Relaxed crystal structures

BaSn2O5 (Pbam), relaxed in HSE06:
{"group": "Pbam", "cell": {"a": 8.205, "b": 9.131, "c": 6.367}, "sites": [["Ba", "4g", 0.1374, 0.1649, 0], ["Sn", "4f", 0, 0.5, 0.251], ["Sn", "4h", 0.39, 0.3546, 0.5], ["O", "4e", 0, 0, 0.3], ["O", "4g", 0.1487, 0.4481, 0], ["O", "4h", 0.1559, 0.4291, 0.5], ["O", "8i", 0.4003, 0.2061, 0.2669]]}

BeSn2O5 (Cmcm), relaxed in HSE06:
{"group": "Cmcm", "cell": {"a": 3.173, "b": 9.125, "c": 12.851}, "sites": [["Be", "4c", 0, 0.4943, 0.25], ["Sn", "8f", 0, 0.2201, 0.3935], ["O", "4c", 0, 0.3263, 0.25], ["O", "8f", 0, 0.5868, 0.3504], ["O", "8f", 0, 0.1581, 0.5511]]}

SnO2 (Pnma), relaxed in HSE06:
{"group": "Pbnm", "cell": {"a": 4.948, "b": 10.076, "c": 3.182}, "sites": [["Sn", "4c", 0.0431, 0.1361, 0.25], ["O", "4c", 0.152, 0.7723, 0.25], ["O", "4c", 0.7943, 0.9669, 0.25]]}

MgSn2O5 (P-1), relaxed in HSE06:
{"group": "P-1", "cell": {"a": 5.308, "b": 5.86, "c": 7.308, "alpha": 108.78, "beta": 90.3, "gamma": 116.98}, "sites": [["Mg", "2i", 0.3702, 0.728, 0.279], ["Sn", "1a", 0, 0, 0], ["Sn", "1b", 0, 0, 0.5], ["Sn", "2i", 0.3589, 0.7375, 0.7718], ["O", "2i", -0.0285, 0.6327, 0.8486], ["O", "2i", 0.2057, 0.0103, 0.2525], ["O", "2i", 0.2563, 0.8409, 0.553], ["O", "2i", 0.3362, 0.3737, 0.6549], ["O", "2i", 0.4205, 0.1597, 0.9502]]}

MgSn2O5 (Cmc21), relaxed in HSE06:
{"group": "Cmc2_1", "cell": {"a": 3.922, "b": 10.263, "c": 10.278}, "sites": [["Sn", "4a", 0, 0.1852, 0.25], ["Sn", "4a", 0, 0.1336, 0.5568], ["Mg", "4a", 0, 0.1412, 0.9317], ["O", "4a", 0, 0.7562, 0.238], ["O", "4a", 0, 0.0532, 0.1097], ["O", "4a", 0, 0.0433, 0.3812], ["O", "4a", 0, 0.3165, 0.0844], ["O", "4a", 0, 0.293, 0.4234]]}

MgSn2O5 (Cc), relaxed in HSE06:
{"group": "Cc", "cell": {"a": 10.441, "b": 5.317, "c": 7.333, "beta": 111.44}, "sites": [["Mg", "4a", 0.364, 0.012, 0.279], ["Sn", "4a", 0.6322, 0.0077, 0.2281], ["Sn", "4a", 0.0019, -0.0093, 0.001], ["O", "4a", 0.3172, 0.6445, 0.8503], ["O", "4a", 0.6887, 0.3414, 0.1552], ["O", "4a", 0.0093, 0.1985, 0.2519], ["O", "4a", 0.4319, 0.8452, 0.5638], ["O", "4a", 0.5916, 0.1702, 0.4591]]}

MgSn2O5 (C2/c), relaxed in HSE06:
{"group": "C2/c", "cell": {"a": 10.515, "b": 5.272, "c": 7.337, "beta": 111.1}, "sites": [["Mg", "4a", 0, 0, 0], ["Sn", "8f", 0.3677, -0.0048, 0.2793], ["O", "8f", 0.3137, 0.6607, 0.8441], ["O", "4e", 0, 0.2176, 0.25], ["O", "8f", 0.4189, 0.8424, 0.5562]]}
